Relaxed structures: amorphous Bi50Ti43Nb7 oxide

A learned potential made each cell by melting and quenching, and DFT then relaxed it at 0 K.

A cell of the glass, with its volume free (Bi17Nb3O63Ti15), relaxed in r2SCAN+rVV10:
98
Lattice="11.0576 0 0 0 11.0576 0 0 0 11.0576" pbc="T T T"
O 7.132 5.7 0.136
Bi 7.097 7.967 0.107
O 3.542 9.664 0.245
O 4.311 4.448 0.455
O 2.241 6.79 0.666
Bi 10.532 0.885 0.758
O 2.22 2.895 0.791
O 6.836 3.099 1.038
Bi 0.168 7.738 1.045
Ti 5.987 4.694 1.113
O 6.57 10.1 1.174
Ti 0.722 4.001 1.367
O 8.535 0.818 1.617
O 4.753 7.82 1.567
O 8.798 7.768 1.558
O 10.826 5.697 1.659
O 10.569 2.842 1.954
O 2.164 0.5 2.334
Bi 4.825 9.908 2.372
O 10.728 10.239 2.406
Bi 3.189 2.376 2.73
Bi 8.867 5.902 2.655
O 6.03 5.395 2.811
O 1.905 4.367 2.942
O 2.018 8.643 2.853
Bi 8.399 10.081 3.05
Bi 7.866 2.413 3.063
Ti 1.287 10.279 3.239
Bi 3.163 6.819 3.288
O 6.427 0.744 3.427
O 6.395 9.039 3.713
O 9.983 7.104 3.916
O 5.854 3.043 4.197
O 8.873 0.891 4.346
O 1.991 2.476 4.531
O 7.978 4.69 4.615
Ti 6.179 4.894 4.639
O 4.031 0.564 4.738
O 4.012 8.22 4.781
Ti 1.559 4.345 4.859
O 4.025 4.878 4.902
O 1.714 6.242 4.915
O 1.093 10.872 4.973
Ti 5.673 1.343 5.063
O 10.854 4.633 5.252
Ti 5.719 8.415 5.299
O 6.257 6.721 5.395
Ti 10.84 6.664 5.437
O 0.483 8.419 5.489
O 9.066 9.786 5.658
Ti 8.456 0.457 6.084
O 6.41 10.734 6.095
Bi 2.58 1.231 6.203
O 7.272 2.016 6.257
Nb 10.954 9.961 6.35
O 4.557 2.41 6.497
O 10.284 0.795 6.636
O 2.207 3.918 6.637
Ti 4.056 4.359 6.597
O 6.029 4.463 6.638
O 9.357 6.505 6.566
Bi 9.039 4.297 6.667
Bi 2.506 7.841 7.115
O 5.603 8.53 7.248
O 3.922 6.019 7.548
O 0.691 6.699 7.463
O 1.459 10.027 7.478
Ti 6.221 2.782 7.821
O 10.743 2.994 7.917
Ti 5.746 10.445 7.86
O 3.973 10.65 7.88
Bi 6.008 6.543 8.02
O 10.144 9.018 7.974
O 8.518 0.213 8.147
Ti 10.095 7.093 8.492
O 6.037 1.135 8.552
Ti 10.08 1.379 8.566
O 7.689 3.503 8.642
Bi 1.104 4.359 8.726
O 9.715 5.229 8.709
O 4.881 3.611 8.943
O 8.268 7.722 9.132
Ti 8.667 9.626 9.056
O 2.386 2.55 9.188
O 2.601 8.365 9.291
O 0.231 0.462 9.38
O 6.691 9.844 9.398
Bi 2.434 10.592 9.424
O 5.082 7.186 9.941
O 10.84 7.204 10.092
O 9.235 1.91 10.223
Nb 3.781 2.918 10.392
Bi 8.9 4.115 10.397
O 0.147 3.974 10.655
O 9.1 10.077 10.689
Bi 6.957 0.722 10.846
O 4.585 1.4 10.986
Nb 3.613 7.821 10.96

A cell of the glass, with its volume free (Bi17Nb3O63Ti15), relaxed in r2SCAN+rVV10:
98
Lattice="11.1678 0 0 0 11.1678 0 0 0 11.1678" pbc="T T T"
O 2.867 3.486 0.103
O 6.712 7.168 0.183
O 2.374 0.484 0.325
O 3.705 6.278 0.298
O 10.713 0.622 0.482
O 9.359 2.908 0.593
Bi 4.752 8.346 0.583
O 8.648 9.264 0.707
O 0.732 5.089 0.757
Ti 8.123 4.2 0.903
Ti 8.478 7.373 0.893
Ti 2.712 5.116 1.141
Ti 7.187 10.74 1.235
Bi 3.979 1.672 1.308
O 9.262 5.487 1.403
O 10.593 7.608 1.53
Bi 0.254 2.479 1.552
O 6.361 1.092 1.845
Bi 10.583 9.814 1.828
O 6.097 9.466 1.97
O 6.855 3.941 2.185
Nb 11.129 5.878 2.344
O 3.717 4.335 2.421
O 7.999 7.338 2.611
O 3.986 8.057 2.641
O 1.763 6.429 2.651
O 8.385 10.845 2.818
O 1.206 0.949 2.978
O 1.442 9.195 2.956
O 3.838 0.043 3.123
O 9.984 1.849 3.061
Bi 5.454 5.496 3.114
O 0.213 4.156 3.24
Bi 7.75 1.75 3.468
Ti 2.194 10.654 3.786
Bi 5.135 9.495 3.93
Ti 2.374 7.767 3.971
O 10.095 6.038 4.088
O 9.753 8.879 4.204
Ti 8.472 7.015 4.399
Ti 0.029 1.219 4.47
O 7.299 5.652 4.647
O 3.821 6.733 4.727
Ti 8.459 10.1 4.679
O 6.806 0.034 4.754
O 7.206 8.506 4.759
O 4.957 4.399 4.914
O 3.026 9.322 4.903
Ti 10.592 4.322 5.062
O 9.663 0.349 5.17
O 9.014 3.571 5.274
O 1.196 11.163 5.294
O 0.396 2.689 5.447
O 1.11 7.365 5.364
O 5.519 1.913 5.847
Bi 3.651 2.959 5.848
Bi 7.031 4.047 6.214
O 2.335 4.898 6.154
O 8.915 7.41 6.285
Bi 10.773 8.585 6.307
Nb 4.126 5.993 6.442
O 5.603 9.595 6.611
Nb 6.325 0.375 6.688
O 10.814 5.095 6.744
Ti 7.046 8.374 6.729
O 8.135 9.985 6.657
O 5.817 6.767 6.756
O 7.789 1.653 6.852
Bi 9.854 1.542 7.291
Ti 1.29 5.889 7.326
O 4.528 4.245 7.392
O 3.036 6.965 7.575
Bi 3.144 9.851 7.581
O 4.478 0.462 7.729
O 7.783 5.292 7.897
O 0.342 7.43 8.131
O 6.803 0.021 8.584
O 7.147 8.038 8.588
O 1.712 11.041 8.674
O 1.393 4.934 8.881
O 9.951 0.202 9.016
O 9.194 2.81 8.995
Bi 9.554 4.988 9.003
Bi 2.326 3.041 9.294
Bi 6.305 6.182 9.302
O 4.066 9.582 9.491
Ti 5.177 11.08 9.548
Bi 8.268 9.804 9.572
O 0.57 2.076 9.977
Ti 1.06 0.124 10.343
O 9.5 7.119 10.289
Ti 9.543 1.505 10.376
O 7.686 4.808 10.416
Bi 0.446 7.438 10.372
O 4.798 1.346 10.54
O 6.286 10.057 10.766
O 8.136 0.568 10.947
O 0.387 9.532 10.881

A cell of the glass, with its volume free (Bi17Nb3O63Ti15), relaxed in r2SCAN+rVV10:
98
Lattice="11.105 0 0 0 11.105 0 0 0 11.105" pbc="T T T"
Bi 10.935 9.237 0.132
O 0.232 5.067 0.445
O 6.92 8.454 0.625
Ti 2.947 8.175 0.654
O 2.779 4.999 0.78
O 7.526 5.705 0.834
O 9.9 1.873 1.045
O 1.423 1.536 1.121
O 4.839 11.057 1.052
O 9.758 7.665 1.196
Ti 3.213 0.965 1.373
O 4.082 2.573 1.361
Bi 9.041 4.083 1.442
O 4.311 7.29 1.397
O 2.311 9.696 1.48
Ti 8.155 7.328 1.664
Bi 4.628 5.156 1.907
Ti 1.308 5.55 1.916
O 1.504 7.387 1.975
O 10.916 10.359 2.168
O 7.303 11.046 2.158
Bi 5.805 9.467 2.322
O 7.335 2.814 2.365
Bi 0.132 1.246 2.943
O 0.006 4.859 3.03
Ti 1.128 9.134 3.018
O 2.819 0.651 3.147
O 8.428 6.046 3.186
O 7.593 8.369 3.21
O 2.771 5.149 3.29
Nb 7.249 1.35 3.46
O 5.424 6.92 3.815
O 9.037 1.008 3.936
O 10.912 8.099 3.868
O 5.429 0.645 3.974
O 4.554 3.194 4.243
Ti 7.122 6.817 4.345
O 2.479 9.091 4.253
O 0.462 10.564 4.512
Ti 3.763 1.263 4.591
Bi 10.377 6.03 4.59
O 2.13 2.501 4.732
Bi 9.52 9.853 4.79
Ti 2.722 4.149 4.896
Bi 3.5 7.255 5.045
O 6.964 5.055 5.113
O 7.059 2.241 5.38
O 1.296 5.361 5.461
Nb 5.848 3.699 5.604
O 2.887 0.085 5.864
O 10.139 4.051 5.921
O 4.204 5.024 5.905
O 7.808 7.665 5.881
Ti 1.501 9.813 5.983
O 6.567 10.35 6.263
O 5.001 8.051 6.418
O 4.523 1.97 6.485
O 10.649 9.098 6.514
O 9.633 0.343 6.578
O 2.232 8.294 6.711
O 2.391 3.754 7.007
Ti 0.54 4.296 6.973
Ti 6.709 8.72 6.957
Bi 9.194 2.374 7.152
O 0.994 10.831 7.511
Bi 6.115 0.889 7.558
O 5.867 3.955 7.553
Bi 2.649 1.302 7.735
Ti 4.039 4.448 7.777
Bi 9.731 7.365 7.837
O 0.093 2.667 7.88
O 8.414 9.306 8.067
O 0.156 5.616 8.159
Nb 10.267 10.522 8.25
O 4.351 10.955 8.318
Bi 3.807 8.234 8.392
O 3.814 6.02 8.555
O 6.149 8.219 8.7
O 9.108 0.963 8.999
O 10.823 8.761 8.991
O 3.484 3.326 9.189
O 8.483 7.187 9.719
O 0.221 0.038 9.897
Bi 7.177 5.165 9.89
Bi 1.726 5.362 9.942
Ti 7.567 8.817 9.928
O 6.565 10.527 9.872
O 5.812 1.767 10.029
O 2.03 7.44 10.305
Ti 4.731 10.885 10.287
O 3.3 1.036 10.481
Bi 0.226 2.059 10.534
O 8.471 3.571 10.484
O 4.008 9.216 10.516
Ti 4.514 2.818 10.645
O 8.967 9.968 10.659
Bi 7.953 0.897 10.934
O 5.354 4.449 10.89
